Relaxed point defects in In6Ni13N4Pd5 (P4/mmm)

Each is one defect in a periodic cell, named by the atoms that it adds and removes. Nearby atoms may have rearranged, and its site needn't be the most stable one. Unless it was free, the lattice is the bulk crystal's, which may come from another functional.

One N vacancy (In30N19Ni65Pd25), relaxed in r2SCAN:
139
Lattice="7.7236 3.8618 0 19.3089 0 0 11.5853 7.7236 -23.4968" pbc="T T T"
In 15.447 7.722 -23.481
In 19.309 7.723 -23.478
In 23.171 7.724 -23.481
In 27.033 7.723 -23.481
In 30.894 7.724 -23.481
Ni 25.102 9.649 -23.485
Ni 17.373 9.654 -23.484
Ni 21.24 9.659 -23.484
Ni 28.968 9.654 -23.484
Ni 32.826 9.655 -23.469
Ni 13.517 7.727 -21.563
Ni 17.372 7.721 -21.569
Ni 21.246 7.726 -21.568
Ni 25.101 7.72 -21.563
Ni 28.964 7.723 -21.566
Ni 27.035 9.648 -21.569
N 17.379 9.657 -21.575
Ni 19.307 9.661 -21.569
N 21.243 9.653 -21.575
Ni 23.171 9.654 -21.566
N 25.099 9.655 -21.575
N 28.963 9.651 -21.575
Ni 30.899 9.654 -21.563
Ni 34.752 9.654 -21.563
N 32.825 9.654 -21.546
In 19.309 7.723 -19.67
Ni 28.964 9.648 -19.655
Ni 17.376 9.658 -19.655
Ni 21.244 9.654 -19.655
Ni 25.096 9.652 -19.655
In 23.199 7.691 -19.637
In 27 7.694 -19.636
In 15.419 7.755 -19.637
In 30.926 7.751 -19.636
Ni 32.825 9.654 -19.64
Ni 13.524 7.703 -17.765
Ni 17.377 7.721 -17.758
Ni 21.241 7.724 -17.758
Ni 25.094 7.743 -17.764
Ni 28.964 7.723 -17.754
N 25.098 9.648 -17.773
N 28.97 9.65 -17.773
Ni 30.875 9.647 -17.764
N 17.372 9.657 -17.773
Ni 19.307 9.656 -17.756
N 21.243 9.66 -17.773
Ni 23.171 9.654 -17.753
Ni 27.035 9.652 -17.756
Ni 34.776 9.66 -17.764
Ni 25.102 5.791 -16.084
Ni 9.67 5.799 -15.918
Ni 13.523 5.776 -15.918
Ni 17.373 5.807 -15.918
Ni 21.226 5.786 -15.918
In 19.309 7.723 -15.778
In 23.198 7.689 -15.817
In 26.999 7.695 -15.817
In 30.928 7.75 -15.817
In 15.42 7.756 -15.817
Pd 11.584 5.8 -13.878
Pd 15.448 5.792 -13.894
Pd 19.311 5.783 -13.878
Pd 23.169 5.789 -13.889
Pd 27.034 5.794 -13.889
Pd 13.519 7.72 -13.889
Pd 17.369 7.721 -13.878
Pd 21.249 7.724 -13.878
Pd 25.099 7.725 -13.889
Pd 28.963 7.722 -13.893
Pd 13.518 5.797 -11.772
Pd 17.376 5.788 -11.772
Pd 21.244 5.791 -11.771
Pd 25.101 5.792 -11.774
Pd 28.959 5.793 -11.771
In 15.446 7.721 -11.767
In 19.309 7.723 -11.773
In 23.171 7.726 -11.767
In 27.034 7.723 -11.767
In 30.892 7.723 -11.767
Pd 9.655 3.86 -9.658
Pd 13.515 3.864 -9.658
Pd 17.378 3.862 -9.656
Pd 21.239 3.862 -9.653
Pd 25.1 3.862 -9.656
Pd 11.583 5.792 -9.658
Pd 15.447 5.793 -9.653
Pd 19.311 5.794 -9.658
Pd 23.17 5.793 -9.656
Pd 27.032 5.792 -9.656
In 7.723 3.863 -7.728
In 11.584 3.863 -7.728
In 15.447 3.862 -7.728
In 19.308 3.862 -7.727
In 23.17 3.862 -7.727
Ni 13.513 5.794 -7.587
Ni 17.38 5.792 -7.586
Ni 21.24 5.796 -7.586
Ni 25.101 5.793 -7.585
Ni 28.961 5.79 -7.585
Ni 3.861 1.931 -5.73
N 5.792 1.932 -5.726
Ni 7.723 1.932 -5.733
N 9.654 1.932 -5.725
Ni 11.585 1.932 -5.731
N 13.516 1.932 -5.725
Ni 15.447 1.931 -5.73
N 17.378 1.932 -5.725
Ni 19.309 1.932 -5.729
N 21.239 1.932 -5.723
Ni 9.654 3.862 -5.73
Ni 13.516 3.863 -5.731
Ni 17.377 3.863 -5.729
Ni 21.239 3.863 -5.731
Ni 25.102 3.863 -5.729
Ni 5.794 1.933 -3.826
Ni 9.654 1.932 -3.826
Ni 13.517 1.932 -3.826
Ni 17.379 1.933 -3.825
Ni 21.241 1.933 -3.822
In 7.724 3.862 -3.819
In 11.586 3.863 -3.819
In 15.447 3.863 -3.82
In 19.309 3.863 -3.819
In 23.171 3.863 -3.819
Ni 3.86 1.931 -1.898
N 5.791 1.931 -1.897
Ni 7.722 1.93 -1.899
N 9.654 1.932 -1.897
Ni 11.585 1.932 -1.9
N 13.517 1.93 -1.897
Ni 15.448 1.932 -1.9
N 17.379 1.932 -1.897
Ni 19.311 1.931 -1.898
N 21.24 1.931 -1.893
Ni 9.655 3.864 -1.898
Ni 13.517 3.861 -1.9
Ni 17.376 3.863 -1.899
Ni 21.239 3.86 -1.898
Ni 25.102 3.862 -1.9
